Relaxed point defects in Ag2CdSiTe4 (I-42m)

Each is one defect in a periodic cell, named by the atoms that it adds and removes. Nearby atoms may have rearranged, and its site needn't be the most stable one. Unless it was free, the lattice is the bulk crystal's, which may come from another functional.

Ag in place of one Te atom (Ag13Cd6Si6Te23, charge -1), loosely relaxed in r2SCAN:
48
Lattice="3.1529 -9.4586 -6.3491 3.1529 9.4586 -6.3491 9.4586 -3.1529 6.3491" pbc="T T T"
Cd 6.304 -0.005 -12.505
Ag 6.322 -2.982 -9.481
Te 7.736 -4.905 -8.026
Te 11.029 -1.393 -7.894
Te 4.596 -1.617 -7.832
Te 4.988 4.771 -7.838
Ag 7.553 1.206 -7.577
Si 6.327 -6.298 -6.439
Si 6.07 -0.15 -6.352
Cd 9.3 -3.164 -6.345
Si 12.56 -0.076 -6.282
Cd 3.205 3.104 -6.255
Si 6.329 6.296 -6.24
Te 11.097 1.497 -4.992
Te 7.886 4.777 -5.004
Te 7.848 -7.665 -4.94
Te 4.941 -4.832 -4.91
Te 11.215 -4.805 -4.874
Te 7.619 -1.472 -4.762
Te 4.779 1.32 -4.68
Te 14.128 -1.291 -4.644
Te 5.039 7.853 -4.639
Ag 9.48 0.024 -3.298
Ag 6.39 3.172 -3.35
Ag 9.592 -6.33 -3.21
Ag 12.631 -3.088 -3.167
Ag 6.234 -3.162 -3.087
Ag 3.013 -0.046 -3.091
Ag 12.547 2.919 -3.083
Ag 9.313 6.273 -3.126
Ag 6.405 -8.863 -2.944
Ag 3.699 -6.258 -2.93
Te 8.211 -4.473 -1.678
Te 10.828 -8.184 -1.562
Te 8.061 1.75 -1.599
Te 4.54 -1.716 -1.494
Te 10.903 -1.636 -1.515
Te 1.627 1.717 -1.492
Te 10.952 4.629 -1.516
Cd 6.318 -6.446 -1.027
Cd 6.388 -0.027 -0.072
Cd 12.378 -6.45 0.033
Si 9.511 -3.124 0.029
Si 9.479 3.175 -0.027
Te 10.953 1.806 1.538
Te 10.788 -4.648 1.613
Te 8.005 -1.758 1.56
Ag 9.512 0.017 3.068

Ag in place of one Te atom (Ag13Cd6Si6Te23, charge -3), loosely relaxed in r2SCAN:
48
Lattice="3.1529 -9.4586 -6.3491 3.1529 9.4586 -6.3491 9.4586 -3.1529 6.3491" pbc="T T T"
Cd 6.304 0.072 -12.453
Ag 6.318 -2.863 -9.48
Ag 6.442 0.139 -9.184
Ag 9.159 0.804 -8.978
Ag 7.196 2.794 -8.914
Te 7.72 -4.845 -7.96
Te 10.924 -1.274 -8.049
Te 5.133 4.627 -7.99
Te 4.579 -1.688 -7.652
Cd 9.172 2.769 -6.961
Si 6.27 0.052 -6.576
Si 6.326 -6.28 -6.372
Cd 9.378 -3.065 -6.384
Cd 3.247 3.16 -6.36
Si 12.424 -0.014 -6.322
Si 6.378 6.181 -6.26
Te 11.248 -4.745 -4.865
Te 11.03 1.599 -4.935
Te 7.991 4.69 -4.947
Te 7.739 -7.726 -4.832
Te 4.858 -4.971 -4.765
Te 7.674 -1.385 -4.843
Te 4.849 1.391 -4.795
Te 14.133 -1.213 -4.713
Te 5.022 7.955 -4.677
Ag 9.497 -6.201 -3.269
Ag 6.344 3.203 -3.29
Ag 6.353 -3.19 -3.213
Ag 12.856 -3.122 -3.151
Ag 9.493 0.017 -3.24
Ag 3.159 -0.022 -3.104
Ag 12.657 2.951 -3.064
Ag 9.36 6.327 -3.132
Te 10.747 -8.111 -1.6
Te 10.949 -1.684 -1.553
Te 8.063 -4.584 -1.511
Te 4.623 -1.785 -1.546
Te 1.689 1.73 -1.51
Te 8.038 1.755 -1.546
Te 10.979 4.645 -1.511
Si 9.486 -3.141 -0.027
Cd 6.295 -0.014 -0.032
Si 9.49 3.202 -0.018
Cd 12.332 -6.577 0.158
Te 8.043 -1.711 1.541
Te 10.984 1.822 1.521
Te 10.822 -4.588 1.621
Ag 9.511 0.064 3.126

Ag in place of one Te atom (Ag13Cd6Si6Te23, charge -2, atomic moments summing to 0.5 μB), relaxed in r2SCAN:
48
Lattice="3.1529 -9.4586 -6.3491 3.1529 9.4586 -6.3491 9.4586 -3.1529 6.3491" pbc="T T T"
Cd 6.245 0.126 -12.52
Ag 6.285 -2.969 -9.538
Te 7.737 -4.839 -8.052
Te 10.908 -1.285 -7.968
Te 5.149 4.61 -7.989
Te 4.666 -1.531 -7.82
Ag 7.642 1.158 -7.52
Si 6.314 -6.272 -6.52
Cd 9.318 -3.103 -6.354
Cd 3.307 3.145 -6.364
Si 12.466 -0.028 -6.345
Si 6.239 6.251 -6.256
Si 6.194 -0.166 -6.248
Te 4.714 -4.94 -5.09
Te 7.857 -7.605 -5.009
Te 11.239 -4.764 -4.898
Te 11.046 1.481 -4.865
Te 14.069 -1.176 -4.753
Te 7.842 4.801 -4.85
Te 4.757 1.291 -4.687
Te 4.909 7.997 -4.678
Te 7.545 -1.657 -4.629
Ag 9.541 -6.198 -3.25
Ag 9.42 -0.122 -3.275
Ag 6.319 3.105 -3.289
Ag 6.221 -8.83 -3.178
Ag 12.701 -3.033 -3.223
Ag 6.05 -3.486 -3.116
Ag 3.032 -0.158 -3.111
Ag 12.623 2.867 -2.965
Ag 9.311 6.341 -3.045
Ag 4.94 -6.219 -2.732
Te 10.745 -8.137 -1.65
Te 1.66 1.706 -1.594
Te 8.074 1.728 -1.598
Te 8.105 -4.553 -1.538
Te 4.556 -1.795 -1.505
Te 10.935 -1.673 -1.497
Te 10.963 4.633 -1.533
Cd 6.248 -6.377 -0.295
Cd 12.276 -6.299 -0.136
Cd 6.343 -0.038 -0.119
Si 9.481 -3.117 0.017
Si 9.491 3.183 -0.042
Te 7.97 -1.742 1.544
Te 10.965 1.779 1.488
Te 10.725 -4.675 1.61
Ag 9.482 0.024 3.049

Cd in place of one Te atom (Ag12Cd7Si6Te23, charge +2), relaxed in r2SCAN:
48
Lattice="3.1529 -9.4586 -6.3491 3.1529 9.4586 -6.3491 9.4586 -3.1529 6.3491" pbc="T T T"
Ag 6.252 -3.204 -9.465
Cd 7.423 1.143 -8.367
Te 7.735 -4.922 -7.935
Te 4.758 -1.52 -7.913
Te 11.02 -1.339 -7.89
Te 4.942 4.759 -7.874
Si 6.298 -6.317 -6.386
Cd 9.434 -3.232 -6.389
Si 6.168 -0.13 -6.346
Te 7.715 -1.461 -4.888
Te 13.976 -1.506 -4.885
Te 4.763 7.627 -4.881
Te 7.759 -7.648 -4.792
Te 11.197 -4.858 -4.847
Te 4.957 -4.822 -4.823
Te 4.825 1.362 -4.849
Te 11.136 1.37 -4.751
Te 7.687 4.834 -4.743
Ag 6.389 -9.587 -3.528
Ag 3.017 -6.15 -3.491
Ag 9.555 -6.289 -3.173
Ag 12.573 -3.148 -3.151
Ag 9.342 -0.062 -3.153
Ag 6.25 3.027 -3.19
Ag 6.337 -3.13 -3.11
Ag 3.122 -0.045 -3.123
Ag 12.643 3.062 -3.131
Ag 9.343 6.345 -3.083
Te 10.892 -8.065 -1.557
Te 8.146 -4.519 -1.576
Te 1.703 1.727 -1.566
Te 10.86 4.556 -1.6
Te 4.613 -1.714 -1.506
Te 10.902 -1.671 -1.538
Te 7.985 1.696 -1.53
Si 9.419 -9.427 -0.032
Cd 12.523 -6.362 0.039
Si 3.196 -3.183 -0.014
Si 9.517 -3.097 0.029
Cd 12.576 0.008 0.024
Si 9.445 3.134 -0.022
Cd 6.324 -0.004 0.063
Cd 6.771 -5.838 0.436
Te 10.872 1.726 1.53
Te 10.88 -4.594 1.571
Te 7.998 -1.778 1.576
Ag 9.449 -0.023 3.114
Cd 9.443 -3.177 6.242

Cd in place of one Te atom (Ag12Cd7Si6Te23, charge -2), relaxed in r2SCAN:
48
Lattice="3.1529 -9.4586 -6.3491 3.1529 9.4586 -6.3491 9.4586 -3.1529 6.3491" pbc="T T T"
Cd 6.287 -0.001 -12.524
Ag 6.273 -2.988 -9.457
Cd 7.347 1.04 -8.522
Te 7.729 -4.884 -8.006
Te 11.045 -1.47 -7.924
Te 4.883 4.785 -7.86
Te 4.609 -1.613 -7.752
Cd 9.079 2.713 -7.051
Si 6.324 -6.292 -6.419
Si 6.212 -0.063 -6.44
Cd 9.326 -3.154 -6.341
Si 12.478 -0.052 -6.255
Cd 3.16 3.087 -6.291
Si 6.328 6.214 -6.2
Te 11.008 1.56 -4.977
Te 7.926 4.666 -4.975
Te 7.932 -7.581 -4.927
Te 5.036 -4.731 -4.898
Te 11.224 -4.782 -4.834
Te 7.68 -1.422 -4.786
Te 4.843 1.36 -4.764
Te 14.15 -1.355 -4.683
Te 4.929 7.889 -4.652
Ag 6.577 -9.252 -3.297
Ag 3.318 -6.038 -3.271
Ag 6.365 3.167 -3.269
Ag 9.52 0.025 -3.243
Ag 9.355 6.23 -3.176
Ag 9.579 -6.17 -3.1
Ag 12.691 -3.102 -3.118
Ag 3.123 -0.026 -3.106
Ag 12.533 2.993 -3.145
Ag 6.416 -3.123 -3.007
Te 8.049 1.723 -1.55
Te 10.777 -8.165 -1.549
Te 4.543 -1.772 -1.496
Te 10.873 -1.703 -1.515
Te 1.662 1.702 -1.501
Te 10.924 4.603 -1.504
Te 8.018 -4.66 -1.423
Cd 6.336 -0.068 -0.069
Cd 12.365 -6.458 0.042
Si 9.453 -3.183 0.021
Si 9.463 3.167 0.008
Te 10.821 -4.615 1.631
Te 8.008 -1.753 1.566
Te 10.928 1.776 1.56
Ag 9.475 0.012 3.133

Cd in place of one Te atom (Ag12Cd7Si6Te23, charge +1, atomic moments summing to 0.5 μB), relaxed in r2SCAN:
48
Lattice="3.1529 -9.4586 -6.3491 3.1529 9.4586 -6.3491 9.4586 -3.1529 6.3491" pbc="T T T"
Ag 6.246 -3.163 -9.467
Cd 7.43 1.142 -8.41
Te 7.724 -4.903 -7.941
Te 4.761 -1.508 -7.873
Te 11.003 -1.358 -7.925
Te 4.951 4.726 -7.898
Si 6.298 -6.309 -6.393
Cd 9.398 -3.197 -6.365
Si 6.233 -0.059 -6.36
Si 12.549 0.003 -6.402
Si 6.325 6.257 -6.373
Cd 3.151 3.132 -6.299
Te 4.956 -4.805 -4.855
Te 11.199 -4.844 -4.857
Te 13.961 -1.485 -4.873
Te 4.797 7.648 -4.863
Te 7.8 -7.644 -4.843
Te 7.697 -1.474 -4.836
Te 4.807 1.347 -4.796
Te 11.139 1.359 -4.769
Te 7.684 4.825 -4.756
Ag 6.379 -9.509 -3.515
Ag 3.091 -6.199 -3.492
Ag 9.554 -6.28 -3.178
Ag 9.362 -0.067 -3.157
Ag 6.24 3.041 -3.188
Ag 12.585 -3.158 -3.137
Ag 6.32 -3.135 -3.104
Ag 3.105 -0.046 -3.111
Ag 12.632 3.045 -3.112
Ag 9.355 6.332 -3.099
Te 10.874 -8.071 -1.559
Te 8.132 -4.525 -1.57
Te 10.866 4.557 -1.587
Te 4.591 -1.728 -1.51
Te 10.904 -1.681 -1.522
Te 1.686 1.719 -1.547
Te 8.001 1.703 -1.549
Cd 12.523 -6.351 0.018
Si 9.515 -3.112 0.036
Cd 6.327 -0.011 0.022
Si 9.445 3.132 -0.018
Cd 6.747 -5.874 0.414
Te 10.884 1.727 1.528
Te 10.86 -4.615 1.583
Te 7.999 -1.769 1.569
Ag 9.454 -0.015 3.122
Cd 9.436 -3.173 6.297

Cd in place of one Te atom (Ag12Cd7Si6Te23, charge -1, atomic moments summing to 0.5 μB), relaxed in r2SCAN:
48
Lattice="3.1529 -9.4586 -6.3491 3.1529 9.4586 -6.3491 9.4586 -3.1529 6.3491" pbc="T T T"
Cd 6.286 -0.021 -12.614
Ag 6.258 -3.086 -9.471
Te 7.719 -4.907 -7.98
Cd 7.698 1.405 -8.021
Te 11.017 -1.417 -7.923
Te 4.936 4.717 -7.864
Te 4.681 -1.56 -7.829
Si 6.302 -6.31 -6.412
Si 6.22 -0.038 -6.44
Cd 9.33 -3.165 -6.345
Si 12.521 -0.044 -6.328
Cd 3.16 3.08 -6.27
Si 6.311 6.237 -6.281
Te 7.844 -7.644 -4.896
Te 4.977 -4.79 -4.884
Te 11.197 -4.826 -4.871
Te 11.126 1.471 -4.871
Te 7.825 4.782 -4.868
Te 7.665 -1.44 -4.809
Te 14.044 -1.433 -4.768
Te 4.815 1.332 -4.757
Te 4.871 7.766 -4.741
Ag 3.235 -6.198 -3.358
Ag 6.402 -9.338 -3.347
Ag 6.307 3.12 -3.263
Ag 9.56 -6.255 -3.169
Ag 9.462 -0.02 -3.238
Ag 6.33 -3.112 -3.078
Ag 12.606 -3.146 -3.133
Ag 3.073 -0.045 -3.126
Ag 12.612 3.001 -3.087
Ag 9.371 6.291 -3.124
Te 10.822 -8.129 -1.559
Te 8.095 -4.561 -1.554
Te 8.03 1.71 -1.582
Te 4.536 -1.749 -1.51
Te 10.884 -1.69 -1.514
Te 1.65 1.704 -1.524
Te 10.909 4.578 -1.549
Cd 6.271 -6.388 -0.334
Cd 6.323 -0.035 -0.053
Cd 12.454 -6.404 0.008
Si 9.475 -3.155 0.02
Si 9.45 3.145 -0.026
Te 7.991 -1.762 1.548
Te 10.9 1.748 1.529
Te 10.819 -4.635 1.59
Ag 9.456 -0.008 3.109

Cd in place of one Si atom (Ag12Cd7Si5Te24, charge -2), relaxed in r2SCAN:
48
Lattice="3.1529 -9.4586 -6.3491 3.1529 9.4586 -6.3491 9.4586 -3.1529 6.3491" pbc="T T T"
Cd 6.274 -0.011 -12.611
Ag 6.272 -3.194 -9.587
Te 4.726 -1.557 -8.069
Te 7.877 1.56 -8.042
Te 7.705 -4.826 -7.874
Te 11.145 -1.468 -7.887
Te 4.854 4.864 -7.876
Si 6.29 -6.274 -6.354
Cd 9.398 -3.141 -6.272
Cd 6.302 -0.024 -6.349
Si 12.575 -0.036 -6.347
Si 6.308 6.288 -6.346
Cd 3.198 3.116 -6.249
Te 7.784 -7.72 -4.887
Te 11.15 -4.911 -4.87
Te 4.867 -4.818 -4.853
Te 14.015 -1.412 -4.768
Te 11.194 1.431 -4.809
Te 7.769 4.884 -4.82
Te 4.895 7.72 -4.789
Te 7.88 -1.549 -4.626
Te 4.769 1.554 -4.623
Ag 6.366 -9.429 -3.231
Ag 9.459 -6.305 -3.173
Ag 3.175 -6.248 -3.205
Ag 12.536 -3.167 -3.233
Ag 6.328 -3.206 -3.128
Ag 3.102 0.036 -3.103
Ag 9.544 -0.015 -3.124
Ag 6.301 3.237 -3.142
Te 4.571 -1.741 -1.558
Te 8.037 1.73 -1.612
Te 10.841 -8.068 -1.539
Te 8.069 -4.603 -1.485
Te 10.948 -1.726 -1.479
Te 1.646 1.726 -1.473
Te 10.894 4.59 -1.525
Cd 6.308 -6.339 -0.063
Cd 12.602 -6.294 -0.116
Cd 6.325 -0.002 -0.086
Si 9.507 -3.16 0.022
Si 9.438 3.132 -0.025
Te 8.035 -1.715 1.516
Te 10.854 1.694 1.482
Te 10.919 -4.597 1.561
Ag 9.463 -6.297 3.179
Ag 6.325 -3.132 3.175
Ag 9.447 0.007 3.172

Cd in place of one Si atom (Ag12Cd7Si5Te24, charge -1, atomic moments summing to 0.7 μB), relaxed in r2SCAN:
48
Lattice="3.1529 -9.4586 -6.3491 3.1529 9.4586 -6.3491 9.4586 -3.1529 6.3491" pbc="T T T"
Cd 6.276 -0.005 -12.615
Ag 6.272 -3.197 -9.594
Te 4.72 -1.576 -8.052
Te 7.897 1.58 -8.046
Te 7.7 -4.809 -7.881
Te 11.128 -1.464 -7.883
Te 4.857 4.848 -7.874
Si 6.277 -6.285 -6.358
Cd 6.322 -0.009 -6.368
Cd 9.411 -3.137 -6.264
Si 12.568 -0.034 -6.342
Si 6.306 6.279 -6.345
Cd 3.194 3.127 -6.249
Te 7.792 -7.702 -4.899
Te 11.154 -4.917 -4.862
Te 4.879 -4.813 -4.858
Te 14.013 -1.414 -4.769
Te 11.192 1.427 -4.796
Te 7.769 4.881 -4.813
Te 4.896 7.723 -4.792
Te 7.876 -1.544 -4.618
Te 4.768 1.549 -4.621
Ag 6.378 -9.425 -3.248
Ag 9.457 -6.304 -3.164
Ag 3.176 -6.247 -3.22
Ag 12.544 -3.182 -3.232
Ag 6.322 -3.199 -3.122
Ag 3.104 0.032 -3.101
Ag 9.54 -0.021 -3.108
Ag 6.29 3.237 -3.141
Te 4.562 -1.747 -1.559
Te 8.034 1.738 -1.608
Te 10.834 -8.079 -1.548
Te 8.068 -4.598 -1.494
Te 10.968 -1.735 -1.487
Te 1.644 1.724 -1.488
Te 10.905 4.601 -1.534
Cd 12.57 -6.321 -0.097
Cd 6.318 -0.014 -0.085
Cd 6.328 -6.329 -0.045
Si 9.501 -3.169 0.025
Si 9.448 3.147 -0.036
Te 8.038 -1.714 1.509
Te 10.845 1.7 1.488
Te 10.921 -4.596 1.56
Ag 9.471 -6.306 3.184
Ag 6.316 -3.124 3.179
Ag 9.441 0.002 3.171

Si in place of one Te atom (Ag12Cd6Si7Te23, charge -1, atomic moments summing to 0.5 μB), loosely relaxed in r2SCAN:
48
Lattice="3.1529 -9.4586 -6.3491 3.1529 9.4586 -6.3491 9.4586 -3.1529 6.3491" pbc="T T T"
Cd 6.3 -0.004 -12.677
Ag 6.317 -3.108 -9.517
Ag 9.241 0.23 -9.435
Ag 6.531 2.924 -9.406
Te 7.737 -4.882 -7.897
Te 4.87 -1.434 -7.866
Te 11.066 -1.34 -7.923
Si 7.711 1.391 -7.882
Te 4.957 4.776 -7.925
Si 6.416 0.089 -6.458
Cd 9.23 2.903 -6.481
Si 6.306 -6.31 -6.354
Cd 3.171 3.112 -6.359
Cd 9.426 -3.133 -6.337
Si 12.589 -0.001 -6.331
Si 6.314 6.279 -6.334
Te 7.74 -7.739 -4.816
Te 4.866 -4.903 -4.81
Te 11.187 -4.866 -4.821
Te 7.725 -1.415 -4.819
Te 14.073 -1.401 -4.798
Te 4.911 1.423 -4.844
Te 11.205 1.463 -4.813
Te 7.789 4.899 -4.822
Te 4.907 7.765 -4.803
Ag 9.443 -6.266 -3.156
Ag 6.331 -3.174 -3.185
Ag 12.645 -3.148 -3.174
Ag 3.188 0.016 -3.196
Ag 9.483 0.003 -3.209
Ag 6.313 3.182 -3.231
Ag 12.667 3.116 -3.119
Ag 9.413 6.383 -3.12
Te 4.578 -1.739 -1.551
Te 1.721 1.715 -1.556
Te 8.018 1.721 -1.567
Te 10.884 4.593 -1.56
Te 10.877 -8.035 -1.537
Te 7.96 -4.637 -1.474
Te 10.87 -1.742 -1.541
Cd 12.614 -6.302 -0.008
Si 9.433 -3.187 -0.007
Cd 6.302 -0.015 -0.017
Si 9.452 3.147 -0.013
Te 8.033 -1.718 1.541
Te 10.919 1.74 1.514
Te 10.887 -4.581 1.551
Ag 9.472 0.027 3.16

Si in place of one Ag atom (Ag11Cd6Si7Te24, charge +3), relaxed in r2SCAN:
48
Lattice="3.1529 -9.4586 -6.3491 3.1529 9.4586 -6.3491 9.4586 -3.1529 6.3491" pbc="T T T"
Ag 6.335 -3.208 -9.503
Si 6.291 3.153 -9.525
Te 7.654 1.476 -8.033
Te 4.926 4.769 -8.023
Te 4.843 -1.535 -7.884
Te 7.66 -4.9 -7.768
Te 11.206 -1.428 -7.845
Si 6.149 -0.015 -6.352
Si 6.306 -6.448 -6.297
Cd 9.465 -3.178 -6.327
Te 7.698 -1.38 -4.888
Te 11.272 -4.817 -4.817
Te 11.081 1.423 -4.831
Te 4.848 1.482 -4.803
Te 7.782 4.826 -4.78
Te 4.941 7.586 -4.824
Te 7.804 -7.744 -4.749
Te 4.797 -4.934 -4.659
Te 14.112 -1.374 -4.676
Ag 6.331 -9.493 -3.235
Ag 9.559 -6.246 -3.201
Ag 6.298 -3.079 -3.162
Ag 9.361 0.003 -3.158
Ag 3.117 0.054 -3.175
Ag 12.569 3.105 -3.25
Ag 12.654 -3.165 -3.09
Ag 6.267 3.197 -3.117
Te 10.925 -8.025 -1.563
Te 8.047 -4.564 -1.623
Te 10.825 -1.741 -1.605
Te 4.59 -1.65 -1.555
Te 1.656 1.723 -1.516
Te 8.014 1.768 -1.539
Te 10.955 4.581 -1.533
Si 9.442 -9.345 -0.014
Cd 6.375 -6.19 -0.035
Cd 12.458 -6.243 0.021
Si 3.324 -3.181 -0.015
Si 9.425 -3.143 -0.013
Cd 0.131 -0.12 -0.007
Cd 12.487 -0.125 -0.004
Cd 6.366 0.013 0.013
Si 9.493 3.156 -0.008
Te 8.021 -1.723 1.541
Te 10.946 1.728 1.506
Te 10.847 -4.533 1.571
Ag 9.484 0.02 3.098
Ag 6.34 -3.151 3.207

Si in place of one Ag atom (Ag11Cd6Si7Te24, charge +2, atomic moments summing to 0.6 μB), relaxed in r2SCAN:
48
Lattice="3.1529 -9.4586 -6.3491 3.1529 9.4586 -6.3491 9.4586 -3.1529 6.3491" pbc="T T T"
Ag 6.33 -3.18 -9.512
Te 7.725 -4.885 -7.851
Te 4.856 -1.499 -7.887
Te 11.192 -1.429 -7.868
Te 7.679 1.418 -7.935
Te 4.853 4.827 -7.915
Si 6.328 -6.376 -6.353
Cd 9.469 -3.172 -6.333
Si 6.216 -0.045 -6.322
Te 7.783 -7.718 -4.784
Te 4.848 -4.886 -4.8
Te 11.254 -4.83 -4.811
Te 7.709 -1.441 -4.826
Te 14.077 -1.401 -4.761
Te 4.868 1.445 -4.795
Te 11.113 1.414 -4.821
Te 7.774 4.854 -4.794
Te 4.924 7.671 -4.799
Ag 6.338 -9.447 -3.21
Si 3.146 -6.282 -3.17
Ag 9.537 -6.255 -3.198
Ag 3.131 0.034 -3.167
Ag 9.387 -0.004 -3.16
Ag 6.304 3.173 -3.163
Ag 6.268 -3.141 -3.148
Ag 12.648 -3.143 -3.106
Te 10.903 -8.029 -1.559
Te 8.032 -4.589 -1.588
Te 10.836 -1.744 -1.573
Te 4.573 -1.69 -1.544
Te 1.685 1.736 -1.545
Te 8.02 1.748 -1.536
Te 10.939 4.585 -1.531
Si 9.443 -9.39 -0.014
Cd 12.495 -6.252 -0.007
Cd 6.341 -6.246 -0.024
Si 3.242 -3.168 0.009
Si 9.424 -3.159 -0.003
Cd 0.108 -0.076 -0.019
Cd 12.514 -0.108 0.023
Cd 6.332 0.007 0.007
Si 9.485 3.155 -0.004
Te 8.018 -1.724 1.537
Te 10.927 1.732 1.528
Te 10.864 -4.55 1.562
Ag 9.428 -6.338 3.11
Ag 9.467 0.016 3.115
Ag 6.337 -3.151 3.204

Si in place of one Cd atom (Ag12Cd5Si7Te24, charge +2), relaxed in r2SCAN:
48
Lattice="3.1529 -9.4586 -6.3491 3.1529 9.4586 -6.3491 9.4586 -3.1529 6.3491" pbc="T T T"
Ag 6.31 -3.111 -9.497
Ag 9.409 0.031 -9.535
Ag 6.328 3.107 -9.498
Te 7.632 -4.976 -7.902
Te 11.136 -1.473 -7.93
Te 4.861 -1.431 -7.873
Te 4.845 4.864 -7.921
Te 7.735 1.427 -7.816
Cd 9.39 -3.197 -6.359
Si 6.245 -6.347 -6.262
Si 6.285 -0.025 -6.305
Cd 3.162 3.112 -6.348
Cd 9.461 3.153 -6.301
Te 14.202 -1.579 -4.912
Te 4.727 7.877 -4.903
Te 7.757 -7.75 -4.804
Te 4.847 -4.871 -4.779
Te 11.177 -4.853 -4.792
Te 7.747 -1.443 -4.791
Te 11.28 1.348 -4.802
Te 4.88 1.44 -4.77
Te 7.665 4.977 -4.787
Ag 9.463 -6.29 -3.154
Ag 6.32 -3.152 -3.164
Ag 12.653 -3.144 -3.191
Ag 3.117 -0.01 -3.198
Ag 9.463 0.017 -3.183
Ag 6.315 3.173 -3.168
Te 10.912 -8.048 -1.583
Te 4.591 -1.685 -1.572
Te 10.909 -1.712 -1.582
Te 8.128 1.828 -1.569
Te 8.001 -4.611 -1.532
Te 1.56 1.543 -1.463
Te 11.02 4.727 -1.457
Si 9.478 -9.5 -0.098
Si 3.138 -3.122 -0.087
Cd 12.605 -6.317 -0.012
Si 9.487 -3.169 -0.048
Cd 6.351 0.039 -0.043
Si 12.602 6.288 -0.009
Si 9.499 3.167 0.1
Te 10.893 -4.592 1.503
Te 8.055 -1.714 1.463
Te 10.931 1.703 1.585
Ag 6.363 -3.105 3.149
Ag 9.463 -6.258 3.165
Ag 9.458 -0.062 3.164

Si in place of one Cd atom (Ag12Cd5Si7Te24, charge +1, atomic moments summing to 0.6 μB), relaxed in r2SCAN:
48
Lattice="3.1529 -9.4586 -6.3491 3.1529 9.4586 -6.3491 9.4586 -3.1529 6.3491" pbc="T T T"
Si 6.297 -0.013 -12.539
Ag 9.395 -0.011 -9.564
Ag 6.348 -3.104 -9.518
Ag 6.284 3.085 -9.54
Te 7.64 -4.97 -7.895
Te 4.867 -1.435 -7.893
Te 11.125 -1.444 -7.92
Te 7.731 1.426 -7.866
Te 4.88 4.847 -7.913
Cd 9.405 -3.188 -6.367
Si 6.232 -6.371 -6.293
Si 6.294 -0.013 -6.335
Cd 3.172 3.13 -6.344
Cd 9.459 3.15 -6.315
Te 14.059 -1.451 -4.942
Te 4.857 7.741 -4.93
Te 7.738 -7.759 -4.811
Te 4.84 -4.892 -4.796
Te 11.188 -4.845 -4.802
Te 7.742 -1.439 -4.81
Te 4.88 1.424 -4.775
Te 11.197 1.449 -4.785
Te 7.766 4.892 -4.774
Ag 9.46 -6.291 -3.191
Ag 6.303 -3.157 -3.192
Ag 12.662 -3.12 -3.203
Ag 3.111 -0.013 -3.174
Ag 9.456 0.007 -3.177
Ag 6.31 3.165 -3.166
Te 10.877 -8.032 -1.579
Te 8.009 -4.601 -1.564
Te 4.604 -1.709 -1.563
Te 10.911 -1.712 -1.568
Te 8.12 1.817 -1.549
Te 1.541 1.536 -1.448
Te 11.048 4.743 -1.427
Si 9.396 -9.421 -0.056
Si 9.473 -3.17 -0.051
Cd 12.603 -6.325 -0.028
Si 3.218 -3.203 -0.047
Cd 6.344 0.036 -0.043
Si 9.521 3.191 0.079
Te 10.897 -4.589 1.496
Te 8.051 -1.714 1.473
Te 10.931 1.717 1.584
Ag 9.485 -6.248 3.194
Ag 6.372 -3.096 3.183
Ag 9.453 -0.051 3.175
